Relaxed surfaces of YFe5Ga7 (Imm2)

Miller indices refer to the conventional cell with roughly a = 5.1 Å, b = 8.7 Å, c = 8.6 Å. A slab's termination, or an adsorbate's site, needn't be the most stable one. Unless it was free, the lattice is the bulk crystal's, which may come from another functional.

A (001) slab (15 Fe, 21 Ga and 3 Y atoms, net moment 35.2 μB), relaxed in r2SCAN with the first 13 atoms held:
39
Lattice="5.0498 0 0 0 8.6609 0 0 0 26.9427" pbc="T T F"
Ga 2.525 4.33 11.993
Ga 2.525 0 12.551
Fe 1.272 2.167 12.721
Fe 3.778 2.167 12.721
Fe 1.272 6.494 12.721
Fe 3.778 6.494 12.721
Fe 0 4.33 12.794
Ga 0 0 13.478
Ga 0 2.533 14.839
Ga 0 6.128 14.839
Ga 2.525 1.37 14.95
Y 2.525 4.33 14.863
Ga 2.525 7.291 14.95
Ga 0 0 7.63
Ga 0 4.33 8.069
Ga 2.525 4.33 8.176
Fe 1.244 2.105 8.389
Fe 3.806 2.105 8.389
Fe 1.244 6.556 8.389
Fe 3.806 6.556 8.389
Fe 2.525 0 8.569
Y 0 0 10.518
Ga 2.525 1.852 10.506
Ga 2.525 6.809 10.506
Ga 0 3 10.576
Ga 0 5.661 10.576
Ga 0 0 16.402
Ga 0 4.33 16.872
Fe 2.525 0 17.134
Fe 1.269 2.164 17.062
Fe 3.78 2.164 17.062
Fe 1.269 6.496 17.062
Fe 3.78 6.496 17.062
Ga 2.525 4.33 17.897
Ga 2.525 1.757 19.234
Ga 2.525 6.903 19.234
Y 0 0 19.283
Ga 0 3.041 19.322
Ga 0 5.62 19.322

A (001) slab (15 Fe, 21 Ga and 3 Y atoms, net moment 35.3 μB), relaxed in r2SCAN with the first 13 atoms held:
39
Lattice="5.0498 0 0 0 8.6609 0 0 0 26.9687" pbc="T T F"
Y 0 0 12.018
Ga 2.525 1.798 11.993
Ga 2.525 6.863 11.993
Ga 0 2.961 12.104
Ga 0 5.7 12.104
Ga 2.525 4.33 13.491
Ga 2.525 0 14.049
Fe 1.272 2.167 14.219
Fe 3.778 2.167 14.219
Fe 1.272 6.494 14.219
Fe 3.778 6.494 14.219
Fe 0 4.33 14.292
Ga 0 0 14.976
Ga 0 2.443 7.561
Y 2.525 4.33 7.607
Ga 0 6.218 7.561
Ga 2.525 1.282 7.742
Ga 2.525 7.379 7.742
Ga 0 0 9.153
Ga 0 4.33 9.552
Fe 1.257 2.156 9.872
Fe 3.793 2.156 9.872
Fe 1.257 6.504 9.872
Fe 3.793 6.504 9.872
Fe 2.525 0 10.028
Ga 2.525 4.33 10.58
Ga 2.525 1.354 16.399
Ga 0 2.558 16.375
Y 2.525 4.33 16.373
Ga 0 6.103 16.375
Ga 2.525 7.307 16.399
Fe 2.525 0 18.485
Fe 1.319 2.186 18.548
Fe 3.73 2.186 18.548
Fe 1.319 6.475 18.548
Fe 3.73 6.475 18.548
Ga 0 0 18.802
Ga 0 4.33 18.826
Ga 2.525 4.33 19.369

A (010) slab (15 Fe, 21 Ga and 3 Y atoms, net moment 35.4 μB), relaxed in r2SCAN with the first 13 atoms held:
39
Lattice="5.0498 0 0 0 8.6863 0 0 0 26.9216" pbc="T T F"
Ga 2.525 4.247 11.98
Ga 2.525 0.015 12.409
Fe 1.253 2.132 12.774
Fe 3.797 2.132 12.774
Fe 1.272 6.476 12.778
Fe 3.778 6.476 12.778
Ga 0 4.358 13.143
Ga 0 8.59 13.571
Ga 2.525 1.376 14.941
Ga 0 2.303 14.941
Y 2.525 4.334 14.941
Fe 0 6.403 14.941
Ga 2.525 7.203 14.941
Ga 0 8.636 7.69
Ga 0 4.333 8.053
Ga 2.525 0.006 8.502
Fe 1.22 2.114 8.501
Fe 3.83 2.114 8.501
Fe 1.222 6.527 8.505
Fe 3.828 6.527 8.505
Ga 2.525 4.299 8.622
Fe 2.525 2.093 10.597
Ga 0 2.912 10.635
Ga 0 5.684 10.602
Ga 2.525 6.662 10.602
Y 0 8.683 10.621
Ga 0 8.597 16.31
Ga 0 4.366 16.702
Fe 1.264 2.149 17.109
Fe 3.786 2.149 17.109
Fe 1.267 6.489 17.11
Fe 3.782 6.489 17.11
Ga 2.525 8.677 17.552
Ga 2.525 4.329 17.955
Fe 2.525 2.085 19.123
Y 0 8.632 19.243
Ga 0 2.953 19.299
Ga 0 5.531 19.271
Ga 2.525 6.731 19.436

A (101) slab (15 Fe, 21 Ga and 3 Y atoms, net moment 36.4 μB), relaxed in r2SCAN with the first 15 atoms held:
39
Lattice="6.6326 0 0 0.9778 6.5601 0 0 0 28.1167" pbc="T T F"
Ga 1.893 1.631 11.735
Ga 6.063 5.226 12.016
Ga 5.762 1.058 13.221
Y 3.772 3.251 13.178
Fe 7.112 3.27 13.184
Ga 1.895 5.543 13.221
Fe 4.282 6.553 13.184
Fe 1.456 1.255 14.321
Ga 5.709 4.921 14.664
Ga 3.969 1.047 15.348
Ga 1.621 3.771 15.348
Fe 6.144 2.435 15.384
Fe 3.314 5.718 15.384
Ga 7.581 6.534 16.101
Ga 4.141 3.569 16.381
Ga 0.369 0.318 7.772
Ga 2.829 0.683 8.758
Ga 1.092 2.697 8.758
Y 5.682 4.898 8.794
Fe 5.161 1.603 8.863
Fe 2.347 4.868 8.863
Fe 3.406 2.936 9.986
Ga 0.018 0.015 10.362
Fe 4.251 0.82 11.014
Ga 5.903 2.714 10.959
Fe 1.437 4.083 11.014
Ga 3.555 5.438 10.959
Fe 5.177 1.612 17.547
Ga 6.596 3.886 17.531
Fe 2.357 4.883 17.547
Ga 4.816 5.951 17.531
Y 1.852 1.597 17.65
Fe 7.213 6.218 18.699
Ga 3.73 3.215 19.27
Fe 4.24 0.79 19.623
Fe 1.406 4.077 19.623
Ga 6.294 2.213 19.784
Ga 3.116 5.899 19.784
Ga 5.667 4.885 20.163

A (011) slab (10 Fe, 14 Ga and 2 Y atoms, net moment 23.9 μB), relaxed in r2SCAN with the first 11 atoms held:
26
Lattice="5.0498 0 0 2.5249 6.1332 0 0 0 27.4972" pbc="T T F"
Fe 1.272 3.019 11.645
Fe 3.778 3.019 11.645
Y 5.05 6.108 11.626
Ga 5.05 1.262 12.882
Ga 2.525 4.67 13.06
Ga 5.05 4.014 13.714
Ga 2.525 2.004 13.783
Fe 3.778 6.08 14.714
Fe 6.322 6.08 14.714
Ga 5.05 1.99 15.732
Ga 2.525 3.939 15.723
Ga 5.05 2.011 7.8
Fe 1.254 0.023 8.649
Fe 3.796 0.023 8.649
Ga 5.05 3.983 9.429
Ga 2.525 2.049 9.587
Fe 5.05 1.369 10.287
Ga 2.525 4.793 10.302
Fe 2.525 1.442 16.266
Ga 5.05 4.873 16.51
Fe 1.229 2.972 17.74
Fe 3.82 2.972 17.74
Y 0 0.001 17.863
Ga 2.525 1.212 18.912
Ga 5.05 4.697 19.279
Ga 2.525 3.751 19.744
